Relaxed structures: I41/amd TiO2(101) on R-3m Bi2Te2S(0001)

4 cells of TiO2(101) on 5 of Bi2Te2S(0001), with [010] along [10-10]; the film is strained by +4.0% and −2.6% in the plane and −0.5% along its normal. The learned potential PET-MAD placed the film on the substrate, for up to three pairs of terminations. DFT then relaxed up to 6 Å on each side of the interface, with the rest of the substrate held and the rest of the film rigid, and the same atoms of each slab alone.

The interface (30 Bi, 96 O, 15 S, 30 Te and 48 Ti atoms), relaxed in r2SCAN+rVV10:
219
Lattice="0 7.3771 0 -10.648 -3.6886 0 0 0 64" pbc="T T F"
Te -10.642 -3.686 7.045
Te -8.512 0.003 7.045
Te -4.253 0.003 7.045
Te -6.383 3.692 7.045
Te -2.124 3.692 7.045
Bi -8.513 -2.454 8.817
Bi -10.643 1.235 8.817
Bi -6.384 1.235 8.817
Bi -2.124 1.235 8.817
Bi -4.254 4.924 8.817
S -10.643 -1.227 10.559
S -6.384 -1.227 10.559
S -8.514 2.462 10.559
S -4.254 2.462 10.559
S -2.125 6.15 10.559
Bi -8.518 0 12.284
Bi -4.259 0 12.284
Bi 0 0 12.284
Bi -6.389 3.689 12.284
Bi -2.13 3.689 12.284
Te -8.518 -2.459 14.061
Te -6.389 1.229 14.061
Te -2.13 1.23 14.061
Te -4.259 4.918 14.061
Te 0 4.918 14.061
Te -6.389 -1.23 17.24
Te -8.518 2.459 17.24
Te -4.259 2.459 17.24
Te 0 2.459 17.24
Te -2.13 6.148 17.24
Bi -8.518 0 19.017
Bi -4.259 0 19.017
Bi 0 0 19.017
Bi -6.389 3.689 19.017
Bi -2.13 3.689 19.017
S -8.518 -2.459 20.747
S -6.389 1.229 20.747
S -2.13 1.23 20.747
S -4.259 4.918 20.747
S 0 4.918 20.747
Bi -6.389 -1.23 22.477
Bi -8.518 2.459 22.477
Bi -4.259 2.459 22.477
Bi 0 2.459 22.477
Bi -2.13 6.148 22.477
Te -8.518 0 24.254
Te -4.259 0 24.254
Te 0 0 24.254
Te -6.389 3.689 24.254
Te -2.13 3.689 24.254
Te -8.518 -2.459 27.434
Te -6.389 1.229 27.434
Te -2.13 1.23 27.434
Te -4.259 4.918 27.434
Te 0 4.918 27.434
Bi -6.389 -1.23 29.211
Bi -8.518 2.459 29.211
Bi -4.259 2.459 29.211
Bi 0 2.459 29.211
Bi -2.13 6.148 29.211
S -8.524 -0.004 30.947
S -4.267 -0.013 30.933
S -10.634 3.664 30.903
S -6.384 3.679 30.947
S -2.126 3.701 30.975
Bi -2.119 1.226 32.631
Bi -8.535 -2.47 32.677
Bi -10.641 1.215 32.705
Bi -6.401 1.234 32.678
Bi -4.252 4.899 32.675
Te -6.435 -1.247 34.429
Te -4.211 2.418 34.395
Te -0.011 2.45 34.434
Te -8.497 2.465 34.489
Te -2.133 6.135 34.45
O -10.366 -2.877 37.246
O -10.365 0.876 37.235
O -5 -0.98 37.265
O -5.054 2.716 37.264
O -1.923 2.701 37.83
O -7.238 0.848 37.861
O -7.24 4.538 37.87
O -1.902 6.392 37.937
Ti -6.644 -0.994 38.048
Ti -1.337 0.865 38.079
Ti -6.676 2.693 38.08
Ti -1.335 4.536 38.066
O -8.695 -0.994 38.587
O -3.363 0.867 38.618
O -8.692 2.692 38.628
O -3.361 4.539 38.619
Ti -9.148 -2.837 38.657
Ti -3.805 -0.985 38.684
Ti -9.152 0.844 38.651
Ti -3.835 2.705 38.673
O -5.728 -0.997 39.59
O -0.385 0.904 39.59
O -5.72 2.686 39.599
O -0.383 4.492 39.581
O -8.812 -2.831 40.681
O -3.495 -0.984 40.687
O -8.812 0.849 40.68
O -3.491 2.704 40.686
Ti -10.57 -2.835 41.487
Ti -5.257 -0.993 41.486
Ti -10.569 0.848 41.483
Ti -5.252 2.695 41.491
O -0.393 6.383 41.639
O -5.717 0.849 41.67
O -0.39 2.696 41.684
O -5.717 4.538 41.667
O -7.233 -0.992 42.109
O -1.907 0.852 42.103
O -7.234 2.697 42.106
O -1.908 4.543 42.101
Ti -7.653 0.852 42.285
Ti -2.329 2.697 42.285
Ti -7.653 4.541 42.285
Ti -2.329 6.385 42.285
O -9.485 -2.854 43.032
O -4.161 -1.01 43.032
O -9.485 0.834 43.032
O -4.161 2.679 43.032
O -7.32 0.869 44.192
O -1.996 2.713 44.192
O -7.32 4.557 44.192
O -1.996 6.401 44.192
Ti -9.154 -2.837 44.935
Ti -3.83 -0.993 44.935
Ti -9.154 0.851 44.935
Ti -3.83 2.696 44.935
O -9.589 -0.992 45.127
O -4.265 0.852 45.127
O -9.589 2.697 45.127
O -4.265 4.541 45.127
O -5.764 -0.992 45.596
O -0.44 0.853 45.596
O -5.764 2.697 45.596
O -0.44 4.541 45.596
Ti -6.198 0.852 45.786
Ti -0.874 2.697 45.786
Ti -6.198 4.541 45.786
Ti -0.874 6.385 45.786
O -8.03 0.835 46.533
O -2.706 2.679 46.533
O -8.03 4.523 46.533
O -2.706 6.367 46.533
O -5.866 0.869 47.693
O -0.542 2.713 47.693
O -5.866 4.557 47.693
O -0.542 6.401 47.693
Ti -7.7 0.851 48.437
Ti -2.376 2.696 48.437
Ti -7.7 4.54 48.437
Ti -2.376 6.384 48.437
O -8.134 -0.992 48.629
O -2.81 0.852 48.629
O -8.134 2.697 48.629
O -2.81 4.541 48.629
O -9.633 -2.836 49.097
O -4.309 -0.992 49.097
O -9.633 0.853 49.097
O -4.309 2.697 49.097
Ti -10.068 -0.992 49.287
Ti -4.744 0.852 49.287
Ti -10.068 2.697 49.287
Ti -4.744 4.541 49.287
O -6.576 0.834 50.034
O -1.252 2.679 50.034
O -6.576 4.523 50.034
O -1.252 6.367 50.034
O -9.735 -0.976 51.195
O -4.411 0.869 51.195
O -9.735 2.713 51.195
O -4.411 4.557 51.195
Ti -6.245 0.851 51.938
Ti -0.921 2.696 51.938
Ti -6.245 4.54 51.938
Ti -0.921 6.384 51.938
O -6.679 -0.992 52.13
O -1.356 0.852 52.13
O -6.679 2.697 52.13
O -1.356 4.541 52.13
O -8.186 -2.833 52.548
O -2.862 -0.989 52.548
O -8.186 0.855 52.548
O -2.862 2.7 52.548
Ti -8.651 -0.99 52.73
Ti -3.327 0.854 52.73
Ti -8.651 2.698 52.73
Ti -3.327 4.543 52.73
O -10.402 -0.994 53.542
O -5.078 0.85 53.542
O -10.402 2.694 53.542
O -5.078 4.539 53.542
O -8.176 -0.988 54.628
O -2.852 0.856 54.628
O -8.176 2.7 54.628
O -2.852 4.544 54.628
O -10.501 -2.833 55.607
Ti -10.031 -0.991 55.581
O -5.177 -0.989 55.607
O -10.501 0.855 55.607
Ti -4.707 0.853 55.581
Ti -10.031 2.697 55.581
O -5.177 2.7 55.607
Ti -4.707 4.542 55.581
Ti -7.201 -0.99 56.127
Ti -1.877 0.854 56.127
Ti -7.201 2.698 56.127
Ti -1.877 4.543 56.127
O -6.632 0.854 56.368
O -1.308 2.699 56.368
O -6.632 4.543 56.368
O -1.308 6.387 56.368
O -8.816 -0.989 56.98
O -3.492 0.855 56.98
O -8.816 2.699 56.98
O -3.492 4.544 56.98

The strained slab of I41/amd TiO2(101) alone (96 O and 48 Ti atoms), relaxed in r2SCAN+rVV10:
144
Lattice="0 7.3771 0 -10.648 -3.6886 0 0 0 33.6" pbc="T T F"
O -10.387 -2.835 6.93
O -5.063 -0.99 6.93
O -10.387 0.855 6.931
O -5.063 2.698 6.93
O -7.252 0.853 7.555
O -1.928 2.697 7.554
O -7.252 4.542 7.554
O -1.929 6.386 7.554
Ti -6.671 -0.992 7.77
Ti -1.347 0.852 7.77
Ti -6.671 2.697 7.77
Ti -1.347 4.541 7.77
Ti -9.165 -2.835 8.336
O -8.707 -0.991 8.293
Ti -3.841 -0.991 8.336
Ti -9.165 0.853 8.337
O -3.383 0.853 8.293
O -8.707 2.698 8.293
Ti -3.841 2.698 8.336
O -3.383 4.542 8.293
O -5.713 -0.996 9.279
O -0.389 0.849 9.279
O -5.712 2.694 9.279
O -0.389 4.537 9.279
O -8.803 -2.833 10.364
O -3.478 -0.989 10.364
O -8.803 0.856 10.364
O -3.478 2.7 10.364
Ti -10.549 -2.838 11.176
Ti -5.225 -0.994 11.176
Ti -10.549 0.85 11.176
Ti -5.225 2.695 11.176
O -5.696 0.85 11.355
O -0.372 2.694 11.356
O -5.696 4.538 11.356
O -0.372 6.382 11.355
O -7.216 -0.992 11.789
O -1.893 0.852 11.789
O -7.217 2.696 11.789
O -1.892 4.541 11.789
Ti -7.631 0.852 11.97
Ti -2.307 2.696 11.97
Ti -7.631 4.54 11.97
Ti -2.307 6.385 11.97
O -9.463 -2.855 12.717
O -4.139 -1.01 12.717
O -9.463 0.834 12.717
O -4.139 2.678 12.717
O -7.298 0.868 13.877
O -1.974 2.712 13.877
O -7.298 4.556 13.877
O -1.974 6.401 13.877
Ti -9.133 -2.838 14.621
Ti -3.809 -0.994 14.621
Ti -9.133 0.851 14.621
Ti -3.809 2.695 14.621
O -9.567 -0.993 14.813
O -4.243 0.852 14.813
O -9.567 2.696 14.813
O -4.243 4.54 14.813
O -5.742 -0.992 15.281
O -0.418 0.852 15.281
O -5.742 2.696 15.281
O -0.418 4.541 15.281
Ti -6.177 0.852 15.472
Ti -0.853 2.696 15.472
Ti -6.177 4.54 15.472
Ti -0.853 6.385 15.472
O -8.009 0.834 16.218
O -2.685 2.678 16.218
O -8.009 4.522 16.218
O -2.685 6.367 16.218
O -5.844 0.868 17.379
O -0.52 2.712 17.379
O -5.844 4.556 17.379
O -0.52 6.401 17.379
Ti -7.678 0.851 18.122
Ti -2.354 2.695 18.122
Ti -7.678 4.539 18.122
Ti -2.354 6.383 18.122
O -8.112 -0.993 18.314
O -2.788 0.852 18.314
O -8.112 2.696 18.314
O -2.788 4.54 18.314
O -9.612 -2.837 18.783
O -4.288 -0.992 18.783
O -9.612 0.852 18.783
O -4.288 2.696 18.783
Ti -10.046 -0.993 18.973
Ti -4.722 0.852 18.973
Ti -10.046 2.696 18.973
Ti -4.722 4.54 18.973
O -6.554 0.834 19.719
O -1.23 2.678 19.719
O -6.554 4.523 19.719
O -1.23 6.367 19.719
O -9.713 -0.976 20.88
O -4.389 0.868 20.88
O -9.713 2.712 20.88
O -4.389 4.556 20.88
Ti -6.224 0.851 21.623
Ti -0.9 2.695 21.623
Ti -6.224 4.539 21.623
Ti -0.9 6.383 21.623
O -6.658 -0.993 21.815
O -1.334 0.852 21.815
O -6.658 2.696 21.815
O -1.334 4.54 21.815
O -8.165 0.855 22.233
O -2.841 2.699 22.233
O -8.165 4.543 22.233
O -2.841 6.388 22.233
Ti -8.629 -0.991 22.415
Ti -3.305 0.853 22.415
Ti -8.629 2.698 22.415
Ti -3.305 4.542 22.415
O -10.381 -0.995 23.227
O -5.057 0.849 23.227
O -10.381 2.694 23.227
O -5.057 4.538 23.227
O -8.154 -0.989 24.314
O -2.83 0.855 24.314
O -8.154 2.7 24.314
O -2.83 4.544 24.314
O -10.48 -2.834 25.293
Ti -10.01 -0.992 25.266
O -5.156 -0.99 25.293
O -10.48 0.855 25.293
Ti -4.686 0.853 25.266
Ti -10.01 2.697 25.266
O -5.156 2.699 25.293
Ti -4.686 4.541 25.266
Ti -7.179 -0.991 25.812
Ti -1.855 0.853 25.812
Ti -7.179 2.698 25.812
Ti -1.855 4.542 25.812
O -6.61 0.854 26.053
O -1.286 2.698 26.053
O -6.61 4.542 26.053
O -1.286 6.387 26.053
O -8.795 -0.99 26.665
O -3.471 0.854 26.665
O -8.795 2.699 26.665
O -3.471 4.543 26.665
